Relaxed structures from a DFT study of MoH2(cyclo[C(CHCH3)CHCHCHCH])(EtCp) adsorbed on Mo(110)

They can include metastable forms and reference structures, such as a clean host or a free molecule. Learned potentials proposed many of the starting structures, and made any amorphous part.

A slab (C14H19Mo101), relaxed in rev-vdW-DF2 with the first 50 atoms held:
134
Lattice="13.6343 0 0 -4.5448 12.8545 0 0 0 25" pbc="T T F"
Mo 0 0 6
Mo 2.727 0 6
Mo 5.454 0 6
Mo 8.181 0 6
Mo 10.907 0 6
Mo -0.909 2.571 6
Mo 1.818 2.571 6
Mo 4.545 2.571 6
Mo 7.272 2.571 6
Mo 9.998 2.571 6
Mo -1.818 5.142 6
Mo 0.909 5.142 6
Mo 3.636 5.142 6
Mo 6.363 5.142 6
Mo 9.089 5.142 6
Mo -2.727 7.713 6
Mo 0 7.713 6
Mo 2.727 7.713 6
Mo 5.454 7.713 6
Mo 8.181 7.713 6
Mo -3.636 10.284 6
Mo -0.909 10.284 6
Mo 1.818 10.284 6
Mo 4.545 10.284 6
Mo 7.272 10.284 6
Mo 0.909 1.286 8.226
Mo 3.636 1.286 8.226
Mo 6.363 1.286 8.226
Mo 9.089 1.286 8.226
Mo 11.816 1.286 8.226
Mo 0 3.856 8.226
Mo 2.727 3.856 8.226
Mo 5.454 3.856 8.226
Mo 8.181 3.856 8.226
Mo 10.907 3.856 8.226
Mo -0.909 6.427 8.226
Mo 1.818 6.427 8.226
Mo 4.545 6.427 8.226
Mo 7.272 6.427 8.226
Mo 9.999 6.427 8.226
Mo -1.818 8.998 8.226
Mo 0.909 8.998 8.226
Mo 3.636 8.998 8.226
Mo 6.363 8.998 8.226
Mo 9.089 8.998 8.226
Mo -2.727 11.569 8.226
Mo 0 11.569 8.226
Mo 2.727 11.569 8.226
Mo 5.454 11.569 8.226
Mo 8.181 11.569 8.226
Mo 8.198 0.01 10.427
Mo 4.557 2.588 10.431
Mo 0.91 5.144 10.443
Mo -0.007 7.691 10.432
Mo 9.989 10.279 10.442
Mo 0.005 0 10.456
Mo 5.452 0.004 10.487
Mo -0.906 2.567 10.452
Mo 1.829 2.561 10.472
Mo 7.279 2.57 10.46
Mo 10.006 2.571 10.46
Mo 3.629 5.148 10.452
Mo 6.365 5.146 10.459
Mo 9.089 5.138 10.467
Mo 11.813 5.135 10.459
Mo 2.713 7.728 10.468
Mo 5.442 7.716 10.46
Mo 8.18 7.711 10.462
Mo 10.903 7.708 10.462
Mo -0.912 10.266 10.452
Mo 1.803 10.283 10.475
Mo 4.533 10.282 10.467
Mo 7.276 10.284 10.454
Mo -1.804 12.839 10.462
Mo 6.368 12.85 10.454
Mo 0.879 1.271 12.614
Mo 6.42 1.258 12.587
Mo 9.117 1.3 12.585
Mo 11.836 1.275 12.603
Mo -0.002 3.836 12.595
Mo 2.676 3.864 12.619
Mo 5.486 3.876 12.577
Mo 8.195 3.862 12.593
Mo 10.91 3.851 12.611
Mo -0.905 6.395 12.579
Mo 1.814 6.399 12.592
Mo 4.521 6.447 12.56
Mo 7.282 6.447 12.606
Mo 9.975 6.416 12.602
Mo -1.832 8.941 12.558
Mo 6.362 9 12.576
Mo 9.091 9.012 12.593
Mo -2.691 11.597 12.624
Mo 2.806 11.593 12.637
Mo 5.479 11.572 12.595
Mo 8.192 11.559 12.589
Mo 3.699 1.391 12.697
Mo 0.87 8.915 12.675
Mo 3.605 9.03 12.699
Mo 0.003 11.528 12.734
H 0.113 9.389 14.397
C 2.412 0.416 14.547
H 2.465 11.928 14.479
C -1.562 11.87 14.623
C 3.478 2.792 14.68
C 4.75 0.596 14.78
C 3.524 1.345 14.834
H 5.587 3.526 14.799
Mo 1.666 10.319 14.796
H 2.465 3.201 14.898
H 4.324 8.597 14.896
C -0.082 12.003 14.864
H 1.423 0.638 14.989
H 5.71 1.006 15.118
H 5.163 11.248 15.136
H -2.083 11.098 15.203
C 4.599 3.58 15.34
H 4.337 4.641 15.439
H 1.965 7.408 15.528
C 3.495 9.054 15.472
H 0.276 11.47 15.801
C 2.288 8.389 15.871
H 8.272 0.267 16.046
C 3.598 10.286 16.206
C 4.767 11.218 16.176
H 4.845 3.182 16.342
H 9.956 0.389 16.593
C 4.498 12.636 16.665
C 1.614 9.227 16.81
H 5.579 10.759 16.77
C 2.422 10.398 17.003
H 0.678 9.002 17.315
H 2.187 11.229 17.665
H 4.165 12.65 17.714

A slab (C14H19Mo101), relaxed in rev-vdW-DF2 with the first 50 atoms held:
134
Lattice="13.6343 0 0 -4.5448 12.8545 0 0 0 25" pbc="T T F"
Mo 0 0 6
Mo 2.727 0 6
Mo 5.454 0 6
Mo 8.181 0 6
Mo 10.907 0 6
Mo -0.909 2.571 6
Mo 1.818 2.571 6
Mo 4.545 2.571 6
Mo 7.272 2.571 6
Mo 9.998 2.571 6
Mo -1.818 5.142 6
Mo 0.909 5.142 6
Mo 3.636 5.142 6
Mo 6.363 5.142 6
Mo 9.089 5.142 6
Mo -2.727 7.713 6
Mo 0 7.713 6
Mo 2.727 7.713 6
Mo 5.454 7.713 6
Mo 8.181 7.713 6
Mo -3.636 10.284 6
Mo -0.909 10.284 6
Mo 1.818 10.284 6
Mo 4.545 10.284 6
Mo 7.272 10.284 6
Mo 0.909 1.286 8.226
Mo 3.636 1.286 8.226
Mo 6.363 1.286 8.226
Mo 9.089 1.286 8.226
Mo 11.816 1.286 8.226
Mo 0 3.856 8.226
Mo 2.727 3.856 8.226
Mo 5.454 3.856 8.226
Mo 8.181 3.856 8.226
Mo 10.907 3.856 8.226
Mo -0.909 6.427 8.226
Mo 1.818 6.427 8.226
Mo 4.545 6.427 8.226
Mo 7.272 6.427 8.226
Mo 9.999 6.427 8.226
Mo -1.818 8.998 8.226
Mo 0.909 8.998 8.226
Mo 3.636 8.998 8.226
Mo 6.363 8.998 8.226
Mo 9.089 8.998 8.226
Mo -2.727 11.569 8.226
Mo 0 11.569 8.226
Mo 2.727 11.569 8.226
Mo 5.454 11.569 8.226
Mo 8.181 11.569 8.226
Mo 10.884 0.003 10.448
Mo 9.105 5.139 10.439
Mo -1.794 5.161 10.409
Mo -3.634 10.283 10.449
Mo 0.896 12.846 10.425
Mo 3.615 12.849 10.441
Mo 2.718 0.012 10.464
Mo 13.619 0.011 10.475
Mo 1.819 2.57 10.468
Mo 4.546 2.573 10.461
Mo 7.276 2.575 10.491
Mo 9.994 2.556 10.473
Mo 12.724 2.561 10.469
Mo 0.918 5.136 10.459
Mo 3.642 5.135 10.456
Mo 6.382 5.133 10.478
Mo 0.009 7.722 10.461
Mo 2.731 7.707 10.461
Mo 5.457 7.713 10.457
Mo 8.176 7.711 10.457
Mo 10.904 7.715 10.455
Mo -0.911 10.279 10.456
Mo 1.825 10.28 10.459
Mo 4.553 10.281 10.458
Mo 7.282 10.284 10.457
Mo 5.435 11.536 12.547
Mo 6.306 1.249 12.605
Mo 3.611 1.288 12.606
Mo 2.739 3.849 12.601
Mo 0.005 3.88 12.592
Mo 10.977 3.961 12.554
Mo 1.829 6.423 12.601
Mo 4.547 6.428 12.597
Mo 7.279 6.435 12.589
Mo -0.885 6.489 12.56
Mo 10.009 6.464 12.569
Mo -1.81 9.014 12.61
Mo 0.928 9.004 12.607
Mo 3.63 8.976 12.609
Mo 6.362 8.986 12.597
Mo 9.096 9.004 12.597
Mo -2.71 11.549 12.589
Mo 2.736 11.546 12.566
Mo 8.203 11.534 12.595
Mo -0.007 11.557 12.575
Mo 11.815 1.234 12.723
Mo 0.91 1.261 12.651
Mo 9.097 1.327 12.719
Mo 5.455 3.864 12.688
Mo 8.221 3.867 12.721
H 7.576 0.851 14.072
H 6.97 4.305 14.139
C 10.382 1.461 14.738
C 9.492 2.675 14.734
C 11.794 3.361 14.702
C 10.42 3.858 14.719
C 12.913 1.022 14.79
C 11.772 1.904 14.833
Mo 7.012 2.533 14.762
H 0.24 1.573 14.931
H -1.007 3.947 15.111
H 10.144 4.774 15.245
H 9.075 11.843 15.172
H 10.054 0.556 15.256
H 4.111 1.504 15.363
H 1.035 12.048 15.422
H 7.344 12.09 15.52
C 8.335 12.568 15.561
H 8.837 2.678 15.656
H 3.537 12.008 15.762
C 5.016 1.86 15.856
H 4.701 4.084 15.91
C 5.32 3.224 16.154
C 6.035 1.023 16.407
C 1.482 12.379 16.38
H 2.745 10.62 16.532
C 2.843 11.714 16.567
H 8.583 12.731 16.627
C 6.55 3.24 16.888
C 6.99 1.879 17.025
H 0.786 12.034 17.167
H 7.042 4.12 17.296
H 7.889 1.551 17.543
H 3.301 11.981 17.532

A slab (C14H19Mo101), relaxed in rev-vdW-DF2 with the first 50 atoms held:
134
Lattice="13.6343 0 0 -4.5448 12.8545 0 0 0 25" pbc="T T F"
Mo 0 0 6
Mo 2.727 0 6
Mo 5.454 0 6
Mo 8.181 0 6
Mo 10.907 0 6
Mo -0.909 2.571 6
Mo 1.818 2.571 6
Mo 4.545 2.571 6
Mo 7.272 2.571 6
Mo 9.998 2.571 6
Mo -1.818 5.142 6
Mo 0.909 5.142 6
Mo 3.636 5.142 6
Mo 6.363 5.142 6
Mo 9.089 5.142 6
Mo -2.727 7.713 6
Mo 0 7.713 6
Mo 2.727 7.713 6
Mo 5.454 7.713 6
Mo 8.181 7.713 6
Mo -3.636 10.284 6
Mo -0.909 10.284 6
Mo 1.818 10.284 6
Mo 4.545 10.284 6
Mo 7.272 10.284 6
Mo 0.909 1.286 8.226
Mo 3.636 1.286 8.226
Mo 6.363 1.286 8.226
Mo 9.089 1.286 8.226
Mo 11.816 1.286 8.226
Mo 0 3.856 8.226
Mo 2.727 3.856 8.226
Mo 5.454 3.856 8.226
Mo 8.181 3.856 8.226
Mo 10.907 3.856 8.226
Mo -0.909 6.427 8.226
Mo 1.818 6.427 8.226
Mo 4.545 6.427 8.226
Mo 7.272 6.427 8.226
Mo 9.999 6.427 8.226
Mo -1.818 8.998 8.226
Mo 0.909 8.998 8.226
Mo 3.636 8.998 8.226
Mo 6.363 8.998 8.226
Mo 9.089 8.998 8.226
Mo -2.727 11.569 8.226
Mo 0 11.569 8.226
Mo 2.727 11.569 8.226
Mo 5.454 11.569 8.226
Mo 8.181 11.569 8.226
Mo 10.883 0.003 10.448
Mo 9.105 5.139 10.439
Mo -1.794 5.161 10.409
Mo -3.634 10.283 10.449
Mo 0.895 12.846 10.425
Mo 3.614 12.849 10.44
Mo 2.718 0.012 10.464
Mo 13.618 0.011 10.475
Mo 1.819 2.569 10.467
Mo 4.545 2.573 10.461
Mo 7.275 2.575 10.491
Mo 9.994 2.555 10.473
Mo 12.724 2.561 10.468
Mo 0.918 5.136 10.459
Mo 3.642 5.135 10.456
Mo 6.382 5.133 10.478
Mo 0.009 7.722 10.462
Mo 2.731 7.707 10.461
Mo 5.457 7.713 10.457
Mo 8.176 7.71 10.457
Mo 10.903 7.715 10.455
Mo -0.912 10.279 10.457
Mo 1.825 10.28 10.459
Mo 4.553 10.281 10.458
Mo 7.281 10.284 10.457
Mo 5.435 11.536 12.546
Mo 6.304 1.248 12.604
Mo 3.61 1.288 12.606
Mo 2.739 3.849 12.601
Mo 0.005 3.88 12.592
Mo 10.977 3.961 12.553
Mo 1.829 6.423 12.601
Mo 4.547 6.428 12.597
Mo 7.279 6.435 12.589
Mo -0.885 6.489 12.56
Mo 10.009 6.464 12.569
Mo -1.81 9.014 12.61
Mo 0.928 9.004 12.607
Mo 3.63 8.976 12.608
Mo 6.362 8.985 12.597
Mo 9.096 9.004 12.597
Mo -2.71 11.549 12.589
Mo 2.736 11.545 12.566
Mo 8.203 11.534 12.594
Mo -0.007 11.557 12.575
Mo 11.814 1.234 12.723
Mo 0.909 1.261 12.651
Mo 9.096 1.326 12.718
Mo 5.455 3.864 12.688
Mo 8.222 3.866 12.722
H 7.572 0.85 14.071
H 6.969 4.303 14.139
C 10.376 1.458 14.739
C 9.486 2.671 14.734
C 11.787 3.358 14.704
C 10.413 3.855 14.719
C 12.907 1.02 14.793
C 11.766 1.901 14.835
Mo 7.007 2.531 14.762
H 0.234 1.57 14.937
H -1.015 3.945 15.114
H 10.136 4.77 15.244
H 9.077 11.845 15.18
H 10.048 0.552 15.255
H 4.094 1.529 15.359
H 0.987 12.059 15.412
H 7.341 12.08 15.506
C 8.327 12.564 15.561
H 8.83 2.673 15.657
H 3.491 11.987 15.739
C 5.003 1.874 15.853
H 4.71 4.101 15.916
C 5.32 3.233 16.157
C 6.013 1.024 16.4
C 1.443 12.381 16.368
H 2.685 10.607 16.508
C 2.796 11.7 16.546
H 8.561 12.726 16.63
C 6.55 3.235 16.89
C 6.977 1.868 17.02
H 0.747 12.041 17.157
H 7.051 4.108 17.302
H 7.873 1.53 17.538
H 3.262 11.957 17.509

A slab (C14H19Mo101), relaxed in rev-vdW-DF2 with the first 50 atoms held:
134
Lattice="13.6343 0 0 -4.5448 12.8545 0 0 0 25" pbc="T T F"
Mo 0 0 6
Mo 2.727 0 6
Mo 5.454 0 6
Mo 8.181 0 6
Mo 10.907 0 6
Mo -0.909 2.571 6
Mo 1.818 2.571 6
Mo 4.545 2.571 6
Mo 7.272 2.571 6
Mo 9.998 2.571 6
Mo -1.818 5.142 6
Mo 0.909 5.142 6
Mo 3.636 5.142 6
Mo 6.363 5.142 6
Mo 9.089 5.142 6
Mo -2.727 7.713 6
Mo 0 7.713 6
Mo 2.727 7.713 6
Mo 5.454 7.713 6
Mo 8.181 7.713 6
Mo -3.636 10.284 6
Mo -0.909 10.284 6
Mo 1.818 10.284 6
Mo 4.545 10.284 6
Mo 7.272 10.284 6
Mo 0.909 1.286 8.226
Mo 3.636 1.286 8.226
Mo 6.363 1.286 8.226
Mo 9.089 1.286 8.226
Mo 11.816 1.286 8.226
Mo 0 3.856 8.226
Mo 2.727 3.856 8.226
Mo 5.454 3.856 8.226
Mo 8.181 3.856 8.226
Mo 10.907 3.856 8.226
Mo -0.909 6.427 8.226
Mo 1.818 6.427 8.226
Mo 4.545 6.427 8.226
Mo 7.272 6.427 8.226
Mo 9.999 6.427 8.226
Mo -1.818 8.998 8.226
Mo 0.909 8.998 8.226
Mo 3.636 8.998 8.226
Mo 6.363 8.998 8.226
Mo 9.089 8.998 8.226
Mo -2.727 11.569 8.226
Mo 0 11.569 8.226
Mo 2.727 11.569 8.226
Mo 5.454 11.569 8.226
Mo 8.181 11.569 8.226
Mo 0.02 0.012 10.436
Mo 10.92 0.005 10.45
Mo 7.282 2.565 10.441
Mo 3.618 5.134 10.442
Mo 5.466 7.694 10.433
Mo -0.912 10.281 10.445
Mo 1.812 10.291 10.441
Mo 3.64 12.852 10.449
Mo -0.904 2.576 10.466
Mo 1.829 2.576 10.471
Mo 4.556 2.564 10.459
Mo 10.001 2.571 10.451
Mo 0.907 5.147 10.465
Mo 6.351 5.137 10.453
Mo 11.813 5.142 10.453
Mo 9.084 5.156 10.459
Mo 0.003 7.708 10.45
Mo 2.736 7.703 10.475
Mo 8.165 7.725 10.478
Mo 10.897 7.715 10.454
Mo 4.553 10.268 10.47
Mo 7.271 10.297 10.464
Mo 9.997 10.282 10.46
Mo -1.81 12.851 10.46
Mo 0.912 12.852 10.454
Mo 0.916 1.283 12.58
Mo 3.646 1.286 12.602
Mo 6.381 1.272 12.601
Mo 9.097 1.281 12.6
Mo 11.82 1.282 12.598
Mo 2.737 3.838 12.591
Mo 5.496 3.8 12.566
Mo 8.208 3.84 12.582
Mo -0.013 3.853 12.592
Mo 10.91 3.852 12.597
Mo -0.933 6.422 12.576
Mo 4.557 6.407 12.65
Mo 10.011 6.438 12.601
Mo -1.813 9.002 12.593
Mo 0.893 9.015 12.567
Mo 3.582 9.056 12.578
Mo -2.7 11.584 12.576
Mo 0.012 11.574 12.603
Mo 2.715 11.58 12.605
Mo 8.175 11.578 12.633
Mo 1.824 6.423 12.688
Mo 7.313 6.373 12.701
Mo 6.346 8.961 12.691
Mo 9.127 9.015 12.654
Mo 5.405 11.589 12.676
H 8.755 10.23 14.117
H 1.144 6.962 14.513
C 4.736 8.082 14.524
H 5.315 10.914 14.466
C 3.224 5.969 14.674
C 5.814 6.033 14.829
C 4.511 6.656 14.794
C 6.845 7.06 14.84
C 6.175 8.4 14.819
H 3.953 8.825 14.811
Mo 7.057 10.646 14.838
H 3.302 4.909 14.966
H 5.972 5.009 15.178
C 1.987 6.629 15.24
H 9.506 0.691 15.4
H 12.293 0.824 15.371
H 7.787 6.927 15.377
H 2.214 7.57 15.762
H 6.3 8.985 15.78
H 1.452 5.944 15.911
H -3.997 11.838 15.91
C 7.583 12.728 15.877
H 3.652 11.455 15.982
C 8.589 11.768 16.189
C 9.605 0.209 16.394
C 6.338 12.279 16.413
H 7.457 0.066 16.655
C 3.797 12.27 16.709
C 7.985 10.713 16.941
H 9.713 1.04 17.114
C 6.589 11.029 17.067
H 8.496 9.853 17.365
H 5.847 10.443 17.606
H 3.831 11.833 17.719
